Relaxed point defects in FeAl3Si2 (Pbcn)

Each is one defect in a periodic cell, named by the atoms that it adds and removes. Nearby atoms may have rearranged, and its site needn't be the most stable one. Unless it was free, the lattice is the bulk crystal's, which may come from another functional.

One Fe vacancy (Al48Fe15Si32), relaxed in r2SCAN:
95
Lattice="12.0432 0 0 -6.0216 6.0247 -9.4082 0 24.0988 -18.8164" pbc="T T T"
Fe -3.014 27.192 -25.871
Fe 3.014 27.192 -25.874
Al -0.829 26.32 -24.808
Al 5.18 26.316 -24.793
Al -0.006 24.103 -23.511
Al 6.015 24.1 -23.515
Al -2.971 27.082 -23.498
Al 3.008 27.106 -23.515
Al 2.168 24.899 -22.232
Al 8.191 24.896 -22.223
Si -2.036 23.08 -22.058
Si 3.986 23.055 -22.067
Si 5.038 26.071 -22.059
Si -0.961 26.079 -22.048
Fe 6.024 24.026 -21.167
Fe -0.001 24.031 -21.146
Si 0.984 20.046 -20.277
Si -5.061 20.054 -20.289
Si 2.019 23.074 -20.267
Si 8.055 23.063 -20.274
Al -0.867 21.893 -20.117
Al 5.17 21.884 -20.108
Al 3.849 24.884 -20.096
Al 9.894 24.908 -20.092
Al -3.05 21.057 -18.839
Al 3.013 21.082 -18.822
Al 6.035 24.092 -18.821
Al -3.863 17.289 -17.515
Al 2.175 17.285 -17.543
Al 0.841 20.292 -17.544
Al 6.85 20.295 -17.529
Si 11.012 22.017 -17.461
Si -2.017 19.12 -17.362
Si 4 19.122 -17.366
Si 5.034 22.134 -17.371
Fe -3.012 15.141 -16.462
Fe 3.012 15.141 -16.467
Fe 0 18.143 -16.464
Fe 6.022 18.151 -16.464
Si 0.985 16.104 -15.583
Si 6.999 16.106 -15.557
Si 2.017 19.12 -15.567
Si 8.044 19.122 -15.563
Al -0.859 14.261 -15.375
Al 5.187 14.267 -15.393
Al -2.175 17.285 -15.385
Al 3.863 17.289 -15.413
Al 3.035 15.092 -14.109
Al 9.014 15.075 -14.107
Al 8.194 12.835 -12.833
Al 2.149 12.859 -12.837
Al 0.826 15.849 -12.833
Al 6.86 15.87 -12.814
Si -2.019 11.024 -12.662
Si 3.988 11.014 -12.655
Si -0.985 14 -12.669
Si 5.036 14.031 -12.654
Fe 0.001 11.981 -11.783
Fe 6.019 11.976 -11.762
Fe 2.993 14.995 -11.776
Fe 9.024 14.981 -11.763
Si -5.037 7.975 -10.852
Si 0.985 8.006 -10.866
Si 2.036 11.031 -10.87
Si 8.058 11.006 -10.862
Al -0.839 9.845 -10.707
Al 5.196 9.824 -10.687
Al 3.852 12.847 -10.706
Al 9.875 12.849 -10.696
Al -2.992 9.05 -9.413
Al 2.987 9.068 -9.412
Al 0.006 12.054 -9.418
Al 6.028 12.051 -9.413
Al 5.981 5.99 -9.284
Al -3.838 5.233 -8.125
Al 2.185 5.227 -8.129
Al 0.835 8.243 -8.127
Al 6.881 8.236 -8.146
Si -2.005 7.079 -7.967
Si 3.977 7.125 -7.976
Si 11.066 10.081 -7.963
Si 5.037 10.079 -7.938
Fe 0 6.104 -7.056
Si 7.053 3.943 -6.059
Si 0.987 4.06 -6.15
Si 2.005 7.079 -6.145
Si 8.067 7.125 -6.136
Al -2.185 5.227 -5.984
Al 3.838 5.233 -5.987
Al 6.062 5.99 -4.828
Al 12.03 6.018 -4.699
Al 0.852 3.81 -3.413
Al 6.888 3.819 -3.403
Fe 3.02 2.932 -2.349
Fe 9.05 2.945 -2.337

One Al vacancy (Al47Fe16Si32), relaxed in r2SCAN:
95
Lattice="12.0432 0 0 -6.0216 6.0247 -9.4082 0 24.0988 -18.8164" pbc="T T T"
Fe -3.012 27.196 -25.863
Fe 2.997 27.179 -25.871
Al -0.837 26.332 -24.781
Al 5.18 26.291 -24.799
Al 0.017 24.098 -23.518
Al 3.023 27.1 -23.515
Al 2.215 24.855 -22.265
Al 8.199 24.888 -22.232
Si -2.008 23.036 -22.055
Si 4.014 23.039 -22.052
Si 5.026 26.041 -22.059
Si -1.013 26.052 -22.055
Fe 0.011 24.018 -21.168
Fe 6.025 24.012 -21.167
Si -5.02 20.026 -20.275
Si 0.995 20.047 -20.283
Si 8.045 23.04 -20.282
Si 2.018 23.056 -20.266
Al 5.197 21.869 -20.09
Al 9.876 24.852 -20.088
Al -0.795 21.959 -20.04
Al -2.985 21.094 -18.818
Al 3.019 21.101 -18.812
Al -3.829 17.278 -17.543
Al 2.227 17.272 -17.538
Al 0.83 20.3 -17.536
Al 6.859 20.297 -17.542
Si -2.011 19.118 -17.366
Si 11.04 22.146 -17.369
Si -1.036 16.18 -17.318
Si 4.022 19.135 -17.343
Si 5.037 22.131 -17.342
Fe -2.992 15.134 -16.467
Fe 0.008 18.16 -16.475
Fe 6.041 18.167 -16.459
Fe 3.092 15.195 -16.441
Si 0.993 16.029 -15.687
Si 7.037 16.117 -15.579
Si 2.035 19.121 -15.588
Si 8.054 19.121 -15.581
Al -0.777 14.237 -15.524
Al 5.212 14.305 -15.383
Al -2.192 17.306 -15.353
Al 3.867 17.287 -15.376
Al 5.997 12.081 -14.107
Al -2.937 15.027 -14.118
Al 3.014 15.011 -14.128
Al 0.041 18.011 -14.133
Al 2.191 12.822 -12.833
Al 8.2 12.832 -12.833
Al 0.849 15.827 -12.838
Al 6.894 15.854 -12.838
Si -2.01 10.981 -12.637
Si 4.011 10.992 -12.644
Si -0.968 14.005 -12.649
Si 5.053 14.04 -12.618
Fe 0.003 11.966 -11.76
Fe 6.025 11.968 -11.754
Fe 3.018 14.978 -11.77
Fe 9.046 14.976 -11.759
Si 0.971 7.992 -10.86
Si 2.029 10.999 -10.863
Si 8.069 10.997 -10.859
Al 5.191 9.832 -10.654
Al 3.862 12.841 -10.681
Al 9.879 12.842 -10.682
Al -0.936 9.782 -10.614
Al -0.011 6.017 -9.398
Al 6.105 6.341 -9.355
Al 3.023 8.997 -9.405
Al 0.005 12.018 -9.405
Al 6.067 12.047 -9.41
Al 8.67 8.903 -9.329
Al -3.915 5.205 -8.109
Al 2.17 5.227 -8.122
Al 0.852 8.243 -8.12
Si 4.007 7.027 -7.966
Si -2.046 7.11 -7.904
Si 11.062 10.095 -7.939
Fe 5.973 6.018 -7.035
Fe -0.012 6.109 -7.047
Si 7.876 7.252 -6.461
Si 0.987 4.064 -6.157
Si 2.025 7.065 -6.153
Si 6.972 4.034 -6.146
Al 3.846 5.215 -5.971
Al -2.208 5.267 -5.993
Al 8.99 3.045 -4.7
Al 6.05 6.028 -4.712
Al 6.82 3.796 -3.381
Al 0.85 3.852 -3.443
Fe 2.998 2.923 -2.337
Fe 9.037 2.93 -2.346
Si 0.945 1.985 -1.628
Al 3.839 0.805 -1.258

One Si vacancy (Al48Fe16Si31), relaxed in r2SCAN:
95
Lattice="12.0432 0 0 -6.0216 6.0247 -9.4082 0 24.0988 -18.8164" pbc="T T T"
Al -3.845 29.276 -26.986
Fe -3.002 27.18 -25.892
Fe 3.031 27.188 -25.89
Al -0.843 26.306 -24.816
Al 5.183 26.304 -24.812
Al -3.049 27.106 -23.548
Al 2.178 24.882 -22.253
Al 8.217 24.879 -22.262
Si -1.974 23.048 -22.082
Si 3.99 23.062 -22.091
Si 5.009 26.026 -22.068
Si -0.99 26.063 -22.091
Fe -2.875 21.124 -21.173
Fe 0.03 24.03 -21.178
Fe 6.034 24.007 -21.185
Si 1.004 20.036 -20.284
Si 2.034 23.037 -20.281
Si 8.107 23.06 -20.284
Al 5.176 21.884 -20.154
Al -0.805 21.891 -20.084
Al 3.858 24.861 -20.09
Al 9.886 24.924 -20.112
Al -3.048 21.055 -18.856
Al 3.044 21.034 -18.833
Al 6.09 24.053 -18.84
Al -3.852 17.313 -17.564
Al 2.154 17.267 -17.556
Al 0.844 20.292 -17.561
Al 6.861 20.285 -17.539
Si -2.026 19.124 -17.381
Si 5.026 22.137 -17.393
Si 3.988 19.077 -17.337
Si 11.054 22.153 -17.347
Fe -3.005 15.139 -16.484
Fe 3.01 15.13 -16.469
Fe 0.001 18.149 -16.482
Fe 6.019 18.14 -16.485
Si 1.009 16.096 -15.571
Si 7.022 16.113 -15.6
Si 2.026 19.106 -15.601
Si 8.049 19.117 -15.584
Al -0.817 14.243 -15.382
Al 5.188 14.293 -15.403
Al -2.175 17.281 -15.413
Al 3.815 17.193 -15.341
Al 2.94 14.715 -14.056
Al -2.979 15.052 -14.123
Al 0.004 18.044 -14.13
Al 6.009 18.058 -14.129
Al 0.347 12.161 -14.042
Al 8.182 12.834 -12.849
Al 0.918 15.882 -12.83
Al 6.89 15.858 -12.845
Si -2.049 10.964 -12.65
Si 5.072 14.068 -12.694
Si 4.077 10.909 -12.643
Si -0.946 13.979 -12.626
Fe -0.119 11.84 -11.765
Fe 6.014 11.967 -11.785
Fe 9.048 14.971 -11.773
Al 1.289 13.695 -11.32
Si 2.012 11.081 -11.01
Si -5.038 7.985 -10.884
Si 0.988 7.973 -10.906
Si 8.022 10.98 -10.896
Al 3.846 12.874 -10.842
Al -0.853 9.786 -10.688
Al 5.214 9.795 -10.661
Al 9.857 12.796 -10.713
Al 2.975 9.106 -9.45
Al 6.018 6.032 -9.412
Al -3.023 9.016 -9.416
Al -0.009 12.076 -9.446
Al 5.973 12.07 -9.431
Al 6.832 8.267 -8.154
Al 2.238 5.23 -8.115
Al 0.845 8.234 -8.143
Si -1.988 7.07 -7.962
Si 4.019 7.091 -7.965
Si 5.03 10.086 -7.956
Si 11.048 10.087 -7.944
Fe 0.01 6.092 -7.079
Fe 6.047 6.106 -7.047
Si 8.101 7.032 -6.336
Si 0.997 4.048 -6.197
Si 6.998 4.055 -6.184
Si 2.049 7.06 -6.18
Al -2.162 5.213 -5.98
Al 3.944 5.269 -5.925
Al 3.009 3.024 -4.72
Al 12.037 6.055 -4.728
Al 0.822 3.794 -3.45
Al 6.8 3.781 -3.448
Fe 2.992 2.902 -2.361
Fe 9.03 2.929 -2.387
